Relaxed structures: P63/mmc ZrNi3(10-10) on P63/m Si3N4(10-10)

4 cells of ZrNi3(10-10) on 4 of Si3N4(10-10), with [0001] along [1-213]; the film is strained by +3.4% and −4.6% in the plane and +1.1% along its normal. The learned potential PET-MAD placed the film on the substrate, for up to three pairs of terminations. DFT then relaxed up to 6 Å on each side of the interface, with the rest of the substrate held and the rest of the film rigid, and the same atoms of each slab alone.

The interface (96 N, 72 Ni, 72 Si and 24 Zr atoms), relaxed in r2SCAN+rVV10:
264
Lattice="2.9027 7.5971 0 -8.7082 7.5971 0 0 0 44.8" pbc="T T F"
N -3.626 3.792 6.537
N -0.723 3.792 6.537
N -6.529 11.389 6.537
N -3.626 11.389 6.537
N -6.533 6.566 6.655
N -3.63 6.566 6.655
N -0.727 6.566 6.655
N 2.176 6.566 6.655
Si -7.984 7.366 6.716
Si -5.082 7.366 6.716
Si -2.179 7.366 6.716
Si 0.724 7.366 6.716
N -7.983 8.987 6.838
N -5.08 8.987 6.838
N -2.178 8.987 6.838
N 0.725 8.987 6.838
Si -0.726 2.332 7.243
Si -6.531 9.929 7.243
Si -3.629 9.929 7.243
Si -0.726 9.929 7.243
Si -3.628 5.009 7.61
Si -0.725 5.009 7.61
Si -6.53 12.606 7.61
Si -3.628 12.606 7.61
N -5.079 5.274 8.566
N -2.177 5.274 8.566
N 0.726 5.274 8.566
N -5.079 12.871 8.566
N -0.725 2.349 8.999
N -6.531 9.946 8.999
N -3.628 9.946 8.999
N -0.725 9.946 8.999
Si -2.177 2.409 9.942
Si 0.726 2.409 9.942
Si -5.079 10.006 9.942
Si -2.177 10.006 9.942
Si -5.081 5.399 10.302
Si -2.179 5.399 10.302
Si 0.724 5.399 10.302
Si -5.081 12.996 10.302
N -6.533 6.233 10.745
N -3.63 6.233 10.745
N -0.728 6.233 10.745
N 2.175 6.233 10.745
N -2.177 3.803 10.966
N 0.725 3.803 10.966
N -7.983 8.612 10.961
N -5.08 8.612 10.961
N -2.177 8.612 10.961
N 0.725 8.612 10.961
N -5.08 11.4 10.966
N -2.177 11.4 10.966
Si -6.531 7.812 11.453
Si -3.628 7.812 11.453
Si -0.726 7.812 11.453
Si 2.177 7.812 11.453
Si -2.177 3.583 12.689
Si 0.726 3.583 12.689
Si -5.08 11.18 12.689
Si -2.177 11.18 12.689
N -0.726 2.776 13.188
N -6.531 7.597 13.168
N -3.628 7.597 13.168
N -0.726 7.597 13.168
N 2.177 7.597 13.168
N -6.531 10.373 13.188
N -3.628 10.373 13.188
N -0.726 10.373 13.188
N -5.08 5.169 13.389
N -2.177 5.169 13.389
N 0.726 5.169 13.389
N -5.08 12.766 13.389
Si -6.531 6.005 13.838
Si -3.628 6.005 13.838
Si -0.726 6.005 13.838
Si 2.177 6.005 13.838
Si -0.726 1.377 14.211
Si -6.531 8.974 14.211
Si -3.628 8.974 14.211
Si -0.726 8.974 14.211
N -7.983 9.003 15.16
N -5.08 9.003 15.16
N -2.177 9.003 15.16
N 0.726 9.003 15.16
N -6.531 6.191 15.562
N -3.628 6.191 15.562
N -0.726 6.191 15.562
N 2.177 6.191 15.562
Si -5.08 6.22 16.51
Si -2.177 6.22 16.51
Si 0.726 6.22 16.51
Si -5.08 13.817 16.51
Si -7.983 9.189 16.883
Si -5.08 9.189 16.883
Si -2.177 9.189 16.883
Si 0.726 9.189 16.883
N -0.726 2.428 17.332
N -6.531 10.025 17.332
N -3.628 10.025 17.332
N -0.726 10.025 17.332
N -5.08 4.821 17.533
N -2.177 4.821 17.533
N 0.726 4.821 17.533
N -5.08 12.418 17.533
N -7.983 7.597 17.554
N -5.08 7.597 17.554
N -2.177 7.597 17.554
N 0.726 7.597 17.554
Si -3.628 4.014 18.032
Si -0.726 4.014 18.032
Si -6.531 11.611 18.032
Si -3.628 11.611 18.032
Si -7.983 7.382 19.268
Si -5.08 7.382 19.268
Si -2.177 7.382 19.268
Si 0.726 7.382 19.268
N -3.618 3.805 19.744
N -6.545 11.391 19.74
N -3.616 11.409 19.735
N -0.733 3.798 19.761
N -6.526 6.578 19.78
N -3.624 6.574 19.778
N -0.731 6.575 19.768
N 2.175 6.571 19.761
N -2.185 8.976 19.938
N -7.995 8.965 19.962
N -5.091 8.976 19.952
N 0.727 8.967 19.962
Si -0.73 2.202 20.444
Si -6.551 9.8 20.416
Si -3.636 9.814 20.384
Si -0.729 9.802 20.396
Si -3.608 5.172 20.808
Si -0.741 5.183 20.801
Si -6.545 12.768 20.776
Si -3.601 12.771 20.8
N 0.71 5.236 21.735
N -5.087 12.775 21.703
N -5.04 5.193 21.769
N -2.169 5.208 21.792
N -6.586 10.005 22.129
N -0.737 9.966 22.105
N -3.638 10.066 22.086
N -0.727 2.341 22.18
Si -5.103 10.036 23.027
Si -2.199 10.001 23.022
Si -2.207 2.324 23.1
Si 0.714 2.366 23.161
Si -5.048 12.865 23.414
Si 0.697 5.228 23.457
Si -5.051 5.271 23.52
Si -2.205 5.162 23.55
N -5.067 8.474 23.692
N -6.522 6.105 23.801
N 2.184 6.017 23.967
N 0.697 8.402 23.96
N -2.153 8.549 23.979
N -0.748 6.001 24.105
N -3.587 6.116 24.131
N -2.388 3.6 24.205
N 0.795 3.706 24.186
N -7.971 8.475 24.177
N -5.086 11.322 24.195
N -2.282 11.288 24.191
Si -6.389 7.659 24.47
Si -3.706 7.948 24.586
Si 2.093 7.624 24.672
Si -0.75 7.71 24.682
Ni -3.805 11.22 25.797
Zr -6.538 11.948 25.834
Zr -1.162 10.526 25.885
Ni -0.351 5.619 26.253
Ni -1.706 1.727 26.413
Zr -2.964 6.181 26.416
Ni -5.395 7.499 26.462
Zr -7.82 8.661 26.508
Ni -3.377 8.759 26.829
Ni 1.693 7.021 26.869
Ni -0.754 7.913 26.9
Ni -5.545 9.796 27.009
Ni -4.414 13.708 26.959
Ni 0.106 3.319 27.109
Ni -2.058 4.003 27.137
Ni -5.152 5.127 27.056
Ni -2.776 10.735 28.166
Ni -4.958 11.72 28.19
Ni 0.88 5.201 28.296
Ni -0.026 9.774 28.414
Ni -0.57 1.37 28.533
Ni -1.428 5.989 28.461
Ni -4.204 6.989 28.509
Ni -6.506 7.944 28.572
Ni 0.453 7.475 29.051
Ni -4.566 9.357 29.127
Zr -3.6 4.547 29.204
Ni -6.127 5.558 29.166
Zr -2.087 8.412 29.187
Zr -7.082 10.422 29.193
Zr -5.734 14.076 29.175
Ni -0.985 3.68 29.264
Zr -3.898 11.255 30.724
Zr -1.743 1.75 30.804
Zr -0.248 5.595 30.771
Zr -5.345 7.468 30.838
Ni -7.894 8.427 30.848
Ni -2.807 6.506 30.862
Ni -1.363 10.302 30.898
Ni -6.434 12.226 30.917
Ni 0.392 3.147 31.58
Ni -2.383 4.189 31.58
Ni -4.688 5.046 31.58
Ni 1.843 6.945 31.58
Ni -0.932 7.987 31.58
Ni -3.237 8.845 31.58
Ni -6.012 9.887 31.58
Ni -4.561 13.685 31.58
Ni -0.333 1.248 32.999
Ni 1.118 5.047 32.999
Ni -1.659 6.089 32.999
Ni -3.962 6.946 32.999
Ni -6.738 7.988 32.999
Ni -0.207 9.887 32.999
Ni -2.51 10.744 32.999
Ni -5.287 11.787 32.999
Ni -3.535 4.618 33.708
Ni -2.084 8.416 33.708
Ni -7.164 10.316 33.708
Ni -5.713 14.114 33.708
Zr -0.996 3.668 33.782
Zr -6.075 5.567 33.782
Zr 0.456 7.467 33.782
Zr -4.624 9.366 33.782
Ni -1.722 1.77 35.437
Ni -0.271 5.569 35.437
Zr -2.811 6.518 35.399
Ni -5.351 7.468 35.437
Zr -7.891 8.417 35.399
Zr -1.359 10.316 35.399
Ni -3.899 11.266 35.437
Zr -6.439 12.216 35.399
Ni 0.174 3.232 36.153
Ni -2.164 4.106 36.154
Ni -4.906 5.131 36.153
Ni 1.625 7.031 36.153
Ni -0.713 7.905 36.154
Ni -3.455 8.93 36.153
Ni -5.793 9.804 36.154
Ni -4.342 13.603 36.154
Ni -0.589 1.346 37.603
Ni 0.863 5.144 37.603
Ni -1.402 5.994 37.604
Ni -4.217 7.044 37.603
Ni -6.481 7.893 37.604
Ni 0.05 9.792 37.604
Ni -2.766 10.842 37.603
Ni -5.03 11.691 37.604
Ni -0.995 3.67 38.206
Ni -6.075 5.569 38.206
Ni 0.457 7.468 38.206
Ni -4.623 9.367 38.206
Zr -3.535 4.621 38.312
Zr -2.084 8.419 38.312
Zr -7.163 10.318 38.312
Zr -5.712 14.117 38.312

The slab of P63/m Si3N4(10-10) alone (96 N and 72 Si atoms), relaxed in r2SCAN+rVV10:
168
Lattice="2.9027 7.5971 0 -8.7082 7.5971 0 0 0 30.72" pbc="T T F"
N -3.626 3.792 6.523
N -0.723 3.792 6.523
N -6.529 11.389 6.523
N -3.626 11.389 6.523
N -6.533 6.566 6.641
N -3.63 6.566 6.641
N -0.727 6.566 6.641
N 2.176 6.566 6.641
Si -7.984 7.366 6.702
Si -5.082 7.366 6.702
Si -2.179 7.366 6.702
Si 0.724 7.366 6.702
N -7.983 8.987 6.824
N -5.08 8.987 6.824
N -2.178 8.987 6.824
N 0.725 8.987 6.824
Si -0.726 2.332 7.229
Si -6.531 9.929 7.229
Si -3.629 9.929 7.229
Si -0.726 9.929 7.229
Si -3.628 5.009 7.596
Si -0.725 5.009 7.596
Si -6.53 12.606 7.596
Si -3.628 12.606 7.596
N -5.079 5.274 8.551
N -2.177 5.274 8.551
N 0.726 5.274 8.551
N -5.079 12.871 8.551
N -0.725 2.349 8.985
N -6.531 9.946 8.985
N -3.628 9.946 8.985
N -0.725 9.946 8.985
Si -2.177 2.409 9.928
Si 0.726 2.409 9.928
Si -5.079 10.006 9.928
Si -2.177 10.006 9.928
Si -5.081 5.399 10.288
Si -2.179 5.399 10.288
Si 0.724 5.399 10.288
Si -5.081 12.996 10.288
N -6.533 6.233 10.73
N -3.63 6.233 10.73
N -0.728 6.233 10.73
N 2.175 6.233 10.73
N -7.983 8.612 10.946
N -5.08 8.612 10.946
N -2.177 8.612 10.946
N 0.725 8.612 10.946
N -2.177 3.803 10.952
N 0.725 3.803 10.952
N -5.08 11.4 10.952
N -2.177 11.4 10.952
Si -6.531 7.812 11.439
Si -3.628 7.812 11.439
Si -0.726 7.812 11.439
Si 2.177 7.812 11.439
Si -2.177 3.583 12.675
Si 0.726 3.583 12.675
Si -5.08 11.18 12.675
Si -2.177 11.18 12.675
N -0.726 2.776 13.174
N -6.531 7.597 13.153
N -3.628 7.597 13.153
N -0.726 7.597 13.153
N 2.177 7.597 13.153
N -6.531 10.373 13.174
N -3.628 10.373 13.174
N -0.726 10.373 13.174
N -5.08 5.169 13.375
N -2.177 5.169 13.375
N 0.726 5.169 13.375
N -5.08 12.766 13.375
Si -6.531 6.005 13.824
Si -3.628 6.005 13.824
Si -0.726 6.005 13.824
Si 2.177 6.005 13.824
Si -0.726 1.377 14.197
Si -6.531 8.974 14.197
Si -3.628 8.974 14.197
Si -0.726 8.974 14.197
N -7.983 9.003 15.145
N -5.08 9.003 15.145
N -2.177 9.003 15.145
N 0.726 9.003 15.145
N -6.531 6.191 15.547
N -3.628 6.191 15.547
N -0.726 6.191 15.547
N 2.177 6.191 15.547
Si -5.08 6.22 16.496
Si -2.177 6.22 16.496
Si 0.726 6.22 16.496
Si -5.08 13.817 16.496
Si -7.983 9.189 16.869
Si -5.08 9.189 16.869
Si -2.177 9.189 16.869
Si 0.726 9.189 16.869
N -0.726 2.428 17.318
N -6.531 10.025 17.318
N -3.628 10.025 17.318
N -0.726 10.025 17.318
N -5.08 4.821 17.519
N -2.177 4.821 17.519
N 0.726 4.821 17.519
N -7.983 7.597 17.54
N -5.08 7.597 17.54
N -2.177 7.597 17.54
N 0.726 7.597 17.54
N -5.08 12.418 17.519
Si -3.628 4.014 18.018
Si -0.726 4.014 18.018
Si -6.531 11.611 18.018
Si -3.628 11.611 18.018
Si -7.983 7.382 19.254
Si -5.08 7.382 19.254
Si -2.177 7.382 19.254
Si 0.726 7.382 19.254
N -0.726 3.786 19.726
N -6.531 6.579 19.712
N -3.628 6.564 19.69
N -0.726 6.579 19.712
N 2.177 6.564 19.69
N -3.628 11.383 19.726
N -3.629 3.754 19.762
N -6.532 11.351 19.762
N -7.989 8.941 20.03
N -5.073 8.941 20.03
N -2.184 8.941 20.03
N 0.732 8.941 20.03
Si -0.726 2.221 20.464
Si -6.531 9.764 20.472
Si -3.628 9.818 20.464
Si -0.726 9.764 20.472
Si -3.628 5.191 20.728
Si -0.726 5.189 20.736
Si -6.531 12.788 20.728
Si -3.629 12.786 20.736
N -5.071 5.265 21.642
N -2.186 5.265 21.642
N 0.734 5.265 21.642
N -5.089 12.862 21.642
N -0.726 2.478 22.18
N -3.628 10.075 22.18
N -6.531 9.778 22.303
N -0.725 9.778 22.303
Si -2.122 2.775 23.222
Si 0.671 2.775 23.222
Si -5.024 10.371 23.222
Si -2.232 10.371 23.222
Si -5.095 5.51 23.38
Si -2.162 5.51 23.38
Si 0.711 5.51 23.38
Si -5.065 13.107 23.38
N -6.531 6.541 23.583
N -0.726 6.542 23.583
Si -6.531 8.218 23.61
Si -0.726 8.219 23.609
N -3.628 6.449 23.716
N 2.177 6.449 23.715
Si -3.629 8.036 24.092
Si 2.177 8.037 24.09
N -2.17 4.084 24.153
N 0.721 4.084 24.152
N -8 8.852 24.189
N -5.062 8.852 24.189
N -2.195 8.852 24.189
N 0.743 8.852 24.189
N -5.074 11.681 24.153
N -2.182 11.681 24.153

The strained slab of P63/mmc ZrNi3(10-10) alone (72 Ni and 24 Zr atoms), relaxed in r2SCAN+rVV10:
96
Lattice="2.9027 7.5971 0 -8.7082 7.5971 0 0 0 25.6" pbc="T T F"
Zr -2.815 6.506 6.762
Zr -7.895 8.406 6.762
Zr -1.364 10.305 6.762
Zr -6.444 12.204 6.762
Ni -1.727 1.758 6.931
Ni -0.275 5.557 6.931
Ni -5.355 7.456 6.931
Ni -3.904 11.254 6.931
Ni 0.146 3.228 7.489
Ni -2.149 4.087 7.489
Ni -4.934 5.127 7.489
Ni 1.597 7.026 7.489
Ni -0.697 7.885 7.489
Ni -3.482 8.926 7.489
Ni -5.777 9.784 7.489
Ni -4.326 13.583 7.489
Ni -0.543 1.317 8.959
Ni 0.908 5.115 8.959
Ni -1.46 5.997 8.959
Ni -4.172 7.015 8.959
Ni -6.539 7.896 8.959
Ni -0.008 9.796 8.959
Ni -2.72 10.813 8.959
Ni -5.088 11.695 8.959
Ni -1.002 3.657 9.66
Zr -3.541 4.606 9.695
Ni -6.081 5.556 9.66
Ni 0.45 7.455 9.66
Zr -2.09 8.405 9.695
Ni -4.63 9.355 9.66
Zr -7.17 10.304 9.695
Zr -5.718 14.103 9.695
Zr -1.727 1.757 11.305
Zr -0.276 5.556 11.305
Zr -5.355 7.455 11.305
Zr -3.904 11.254 11.305
Ni -2.816 6.505 11.387
Ni -7.895 8.405 11.387
Ni -1.364 10.304 11.387
Ni -6.444 12.203 11.387
Ni 0.386 3.135 12.091
Ni -2.389 4.178 12.091
Ni -4.694 5.035 12.091
Ni 1.838 6.934 12.091
Ni -0.938 7.976 12.091
Ni -3.242 8.833 12.091
Ni -6.017 9.875 12.091
Ni -4.566 13.674 12.091
Ni -0.339 1.237 13.511
Ni 1.113 5.035 13.511
Ni -1.664 6.077 13.51
Ni -3.967 6.935 13.511
Ni -6.744 7.977 13.51
Ni -0.213 9.876 13.51
Ni -2.516 10.733 13.511
Ni -5.292 11.775 13.51
Ni -3.541 4.606 14.219
Ni -2.09 8.405 14.219
Ni -7.169 10.304 14.219
Ni -5.718 14.103 14.219
Zr -1.001 3.657 14.293
Zr -6.081 5.556 14.293
Zr 0.45 7.455 14.293
Zr -4.629 9.355 14.293
Ni -1.728 1.759 15.948
Ni -0.276 5.557 15.948
Zr -2.816 6.507 15.91
Ni -5.356 7.457 15.948
Zr -7.896 8.406 15.91
Zr -1.365 10.305 15.91
Ni -3.905 11.255 15.948
Zr -6.445 12.204 15.91
Ni 0.168 3.221 16.664
Ni -2.17 4.095 16.665
Ni -4.912 5.12 16.664
Ni 1.619 7.019 16.664
Ni -0.719 7.894 16.665
Ni -3.46 8.919 16.664
Ni -5.798 9.793 16.665
Ni -4.347 13.591 16.665
Ni -0.594 1.335 18.114
Ni 0.857 5.133 18.114
Ni -1.407 5.982 18.115
Ni -4.223 7.032 18.114
Ni -6.487 7.881 18.115
Ni 0.044 9.781 18.115
Ni -2.771 10.831 18.114
Ni -5.036 11.68 18.115
Ni -1 3.658 18.716
Ni -6.08 5.558 18.716
Ni 0.451 7.457 18.716
Ni -4.629 9.356 18.716
Zr -3.541 4.609 18.823
Zr -2.089 8.408 18.823
Zr -7.169 10.307 18.823
Zr -5.718 14.106 18.823

The interface (96 N, 72 Ni, 72 Si and 24 Zr atoms), relaxed in r2SCAN+rVV10:
264
Lattice="2.9027 7.5971 0 -8.7082 7.5971 0 0 0 44.8" pbc="T T F"
N -3.626 3.792 6.504
N -0.723 3.792 6.504
N -6.529 11.389 6.504
N -3.626 11.389 6.504
N -6.533 6.566 6.622
N -3.63 6.566 6.622
N -0.727 6.566 6.622
N 2.176 6.566 6.622
Si -7.984 7.366 6.683
Si -5.082 7.366 6.683
Si -2.179 7.366 6.683
Si 0.724 7.366 6.683
N -7.983 8.987 6.805
N -5.08 8.987 6.805
N -2.178 8.987 6.805
N 0.725 8.987 6.805
Si -0.726 2.332 7.21
Si -6.531 9.929 7.21
Si -3.629 9.929 7.21
Si -0.726 9.929 7.21
Si -3.628 5.009 7.577
Si -0.725 5.009 7.577
Si -6.53 12.606 7.577
Si -3.628 12.606 7.577
N -5.079 5.274 8.533
N -2.177 5.274 8.533
N 0.726 5.274 8.533
N -5.079 12.871 8.533
N -0.725 2.349 8.966
N -6.531 9.946 8.966
N -3.628 9.946 8.966
N -0.725 9.946 8.966
Si -2.177 2.409 9.909
Si 0.726 2.409 9.909
Si -5.079 10.006 9.909
Si -2.177 10.006 9.909
Si -5.081 5.399 10.269
Si -2.179 5.399 10.269
Si 0.724 5.399 10.269
Si -5.081 12.996 10.269
N -6.533 6.233 10.712
N -3.63 6.233 10.712
N -0.728 6.233 10.712
N 2.175 6.233 10.712
N -2.177 3.803 10.933
N 0.725 3.803 10.933
N -7.983 8.612 10.928
N -5.08 8.612 10.928
N -2.177 8.612 10.928
N 0.725 8.612 10.928
N -5.08 11.4 10.933
N -2.177 11.4 10.933
Si -6.531 7.812 11.42
Si -3.628 7.812 11.42
Si -0.726 7.812 11.42
Si 2.177 7.812 11.42
Si -2.177 3.583 12.656
Si 0.726 3.583 12.656
Si -5.08 11.18 12.656
Si -2.177 11.18 12.656
N -6.531 7.597 13.135
N -3.628 7.597 13.135
N -0.726 7.597 13.135
N 2.177 7.597 13.135
N -0.726 2.776 13.155
N -6.531 10.373 13.155
N -3.628 10.373 13.155
N -0.726 10.373 13.155
N -5.08 5.169 13.356
N -2.177 5.169 13.356
N 0.726 5.169 13.356
N -5.08 12.766 13.356
Si -6.531 6.005 13.806
Si -3.628 6.005 13.806
Si -0.726 6.005 13.806
Si 2.177 6.005 13.806
Si -0.726 1.377 14.178
Si -6.531 8.974 14.178
Si -3.628 8.974 14.178
Si -0.726 8.974 14.178
N -7.983 9.003 15.127
N -5.08 9.003 15.127
N -2.177 9.003 15.127
N 0.726 9.003 15.127
N -6.531 6.191 15.529
N -3.628 6.191 15.529
N -0.726 6.191 15.529
N 2.177 6.191 15.529
Si -5.08 6.22 16.477
Si -2.177 6.22 16.477
Si 0.726 6.22 16.477
Si -5.08 13.817 16.477
Si -7.983 9.189 16.85
Si -5.08 9.189 16.85
Si -2.177 9.189 16.85
Si 0.726 9.189 16.85
N -0.726 2.428 17.299
N -6.531 10.025 17.299
N -3.628 10.025 17.299
N -0.726 10.025 17.299
N -5.08 4.821 17.5
N -2.177 4.821 17.5
N 0.726 4.821 17.5
N -7.983 7.597 17.521
N -5.08 7.597 17.521
N -2.177 7.597 17.521
N 0.726 7.597 17.521
N -5.08 12.418 17.5
Si -3.628 4.014 18
Si -0.726 4.014 18
Si -6.531 11.611 18
Si -3.628 11.611 18
Si -7.983 7.382 19.235
Si -5.08 7.382 19.235
Si -2.177 7.382 19.235
Si 0.726 7.382 19.235
N -3.621 3.804 19.715
N -0.724 3.807 19.719
N -6.526 6.579 19.746
N -0.724 6.575 19.75
N 2.172 6.576 19.74
N -6.538 11.408 19.701
N -3.628 11.407 19.707
N -3.629 6.576 19.754
N -7.99 8.973 19.917
N -5.079 8.979 19.907
N -2.167 8.975 19.907
N 0.728 8.97 19.932
Si -6.537 9.812 20.348
Si -0.728 2.212 20.389
Si -3.62 9.808 20.35
Si -0.721 9.807 20.383
Si -3.622 5.169 20.781
Si -0.726 5.176 20.782
Si -6.542 12.77 20.763
Si -3.622 12.773 20.769
N -5.072 5.154 21.739
N -2.172 5.205 21.74
N 0.726 5.192 21.75
N -5.09 12.825 21.694
N -6.54 10.048 22.047
N -0.734 2.41 22.111
N -3.608 9.994 22.058
N -0.725 9.984 22.106
Si 0.746 2.404 23.029
Si -5.082 9.969 22.964
Si -2.186 9.967 23.036
Si -2.184 2.384 23.08
Si -5.061 12.875 23.419
Si -5.098 5.198 23.486
Si -2.165 5.209 23.488
Si 0.72 5.222 23.499
N -7.942 8.438 23.753
N -5.088 8.447 23.751
N -6.522 6.082 23.872
N -2.185 8.477 23.94
N -3.631 6.027 23.96
N -0.718 6.063 23.987
N 2.169 6.06 24.007
N 0.717 8.469 23.978
N -5.07 11.291 24.037
N 0.779 3.65 24.242
N -2.163 3.667 24.174
N -2.257 11.227 24.237
Si -3.686 7.71 24.421
Si -6.51 7.718 24.476
Si 2.252 7.752 24.452
Si -0.757 7.711 24.683
Ni -6.311 11.679 25.542
Ni -3.954 10.984 25.584
Ni -1.541 9.969 25.691
Ni -2.466 3.804 26.104
Ni -0.813 5.622 26.063
Ni -3.244 6.325 26.128
Ni 1.039 8.912 26.05
Ni -8.015 8.179 26.285
Zr 0.094 3.226 26.42
Ni -5.619 7.242 26.461
Ni -4.589 13.259 26.685
Ni -6.095 9.609 26.839
Zr -4.998 4.622 26.908
Zr 1.559 6.417 26.872
Ni -1.076 7.812 26.9
Zr -3.525 8.834 27.049
Zr -0.321 9.771 28.321
Zr -5.47 11.526 28.306
Ni -0.788 1.075 28.377
Zr -1.899 5.712 28.382
Zr -6.972 7.684 28.523
Ni 0.635 4.857 28.581
Ni -4.355 6.743 28.551
Ni -2.924 10.583 28.753
Ni -7.584 10.138 29.142
Ni -1.113 3.356 29.223
Ni 0.204 7.233 29.169
Ni -2.415 8.222 29.245
Ni -3.375 12.895 29.223
Ni -4.013 4.457 29.318
Ni -4.82 9.101 29.257
Ni -6.218 13.939 29.265
Ni -8.369 8.264 30.618
Ni 0.971 9.103 30.599
Ni -6.861 12.019 30.638
Ni -0.487 5.314 30.665
Ni -3.211 6.338 30.667
Ni -5.522 7.189 30.663
Ni -1.734 10.117 30.716
Ni -4.153 11.02 30.704
Ni -0.04 2.971 31.364
Ni -5.12 4.87 31.364
Ni 1.411 6.77 31.364
Ni -3.669 8.669 31.364
Zr -2.58 3.922 31.459
Zr -1.129 7.721 31.459
Zr -6.208 9.62 31.459
Zr -4.757 13.418 31.459
Zr -0.767 1.072 33.027
Zr 0.685 4.87 33.027
Zr -4.395 6.769 33.027
Zr -2.944 10.568 33.027
Ni -1.855 5.821 33.123
Ni -6.934 7.72 33.123
Ni -0.403 9.62 33.123
Ni -5.483 11.519 33.123
Ni -1.429 3.49 33.831
Ni -3.732 4.353 33.832
Ni 0.023 7.289 33.831
Ni -2.281 8.152 33.832
Ni -5.057 9.188 33.831
Ni -7.361 10.051 33.832
Ni -3.606 12.987 33.831
Ni -5.909 13.849 33.832
Ni -0.714 5.394 35.241
Ni -2.997 6.248 35.242
Ni -5.794 7.293 35.241
Ni -8.076 8.147 35.242
Ni 0.737 9.193 35.241
Ni -1.545 10.046 35.242
Ni -4.343 11.092 35.241
Ni -6.625 11.946 35.242
Ni -2.579 3.922 35.951
Ni -1.128 7.721 35.951
Ni -6.208 9.62 35.951
Ni -4.756 13.418 35.951
Zr -0.041 2.971 36.086
Zr -5.121 4.871 36.086
Zr 1.41 6.77 36.086
Zr -3.67 8.669 36.086
Zr -1.854 5.82 37.598
Zr -6.934 7.719 37.598
Zr -0.403 9.619 37.598
Zr -5.483 11.518 37.598
Ni -0.763 1.072 37.741
Ni 0.688 4.87 37.741
Ni -4.392 6.77 37.741
Ni -2.94 10.568 37.741
Ni -1.196 3.403 38.329
Ni -3.959 4.437 38.327
Ni 0.255 7.202 38.329
Ni -2.507 8.235 38.327
Ni -4.824 9.101 38.329
Ni -7.587 10.134 38.327
Ni -3.373 12.9 38.329
Ni -6.136 13.933 38.327

The strained slab of P63/mmc ZrNi3(10-10) alone (72 Ni and 24 Zr atoms), relaxed in r2SCAN+rVV10:
96
Lattice="2.9027 7.5971 0 -8.7082 7.5971 0 0 0 25.6" pbc="T T F"
Ni -0.676 5.382 6.683
Ni -2.994 6.252 6.683
Ni -5.755 7.282 6.683
Ni -8.074 8.151 6.683
Ni 0.776 9.181 6.683
Ni -1.543 10.051 6.683
Ni -4.304 11.08 6.683
Ni -6.622 11.95 6.683
Ni -2.56 3.918 7.213
Ni -1.109 7.716 7.213
Ni -6.189 9.616 7.213
Ni -4.737 13.414 7.213
Zr -0.021 2.968 7.47
Zr -5.1 4.867 7.47
Zr 1.431 6.767 7.47
Zr -3.649 8.666 7.47
Zr -1.835 5.817 8.93
Zr -6.914 7.716 8.93
Zr -0.383 9.616 8.93
Zr -5.463 11.515 8.93
Ni -0.746 1.069 9.091
Ni 0.705 4.867 9.091
Ni -4.374 6.767 9.091
Ni -2.923 10.565 9.091
Ni -1.171 3.399 9.813
Ni -3.949 4.436 9.814
Ni 0.28 7.198 9.813
Ni -2.498 8.235 9.814
Ni -4.8 9.097 9.813
Ni -7.577 10.134 9.814
Ni -3.348 12.896 9.813
Ni -6.126 13.933 9.814
Ni -0.451 5.3 11.215
Ni -3.218 6.334 11.215
Ni -5.531 7.2 11.215
Ni -8.298 8.233 11.215
Ni 1 9.099 11.215
Ni -1.767 10.132 11.215
Ni -4.08 10.998 11.215
Ni -6.846 12.032 11.215
Ni -0.021 2.967 11.92
Ni -5.1 4.867 11.92
Ni 1.431 6.766 11.92
Ni -3.649 8.665 11.92
Zr -2.56 3.919 12.016
Zr -1.109 7.717 12.016
Zr -6.189 9.616 12.016
Zr -4.737 13.415 12.016
Zr -0.747 1.068 13.583
Zr 0.704 4.867 13.583
Zr -4.375 6.766 13.583
Zr -2.924 10.565 13.583
Ni -1.835 5.817 13.679
Ni -6.915 7.717 13.679
Ni -0.383 9.616 13.679
Ni -5.463 11.515 13.679
Ni -1.409 3.487 14.388
Ni -3.713 4.349 14.388
Ni 0.042 7.285 14.388
Ni -2.261 8.148 14.388
Ni -5.038 9.185 14.388
Ni -7.341 10.047 14.388
Ni -3.586 12.983 14.388
Ni -5.89 13.846 14.388
Ni -0.694 5.391 15.797
Ni -2.977 6.244 15.799
Ni -5.774 7.29 15.797
Ni -8.057 8.144 15.799
Ni 0.757 9.189 15.797
Ni -1.526 10.043 15.799
Ni -4.323 11.088 15.797
Ni -6.605 11.942 15.799
Ni -2.56 3.918 16.508
Ni -1.108 7.717 16.508
Ni -6.188 9.616 16.508
Ni -4.737 13.415 16.508
Zr -0.021 2.968 16.643
Zr -5.101 4.867 16.643
Zr 1.43 6.766 16.643
Zr -3.65 8.666 16.643
Zr -1.835 5.816 18.155
Zr -6.914 7.716 18.155
Zr -0.383 9.615 18.155
Zr -5.463 11.514 18.155
Ni -0.743 1.068 18.298
Ni 0.708 4.867 18.298
Ni -4.372 6.766 18.298
Ni -2.92 10.565 18.298
Ni -1.176 3.4 18.886
Ni -3.939 4.433 18.884
Ni 0.275 7.198 18.886
Ni -2.487 8.232 18.884
Ni -4.805 9.098 18.886
Ni -7.567 10.131 18.884
Ni -3.353 12.896 18.886
Ni -6.116 13.93 18.884
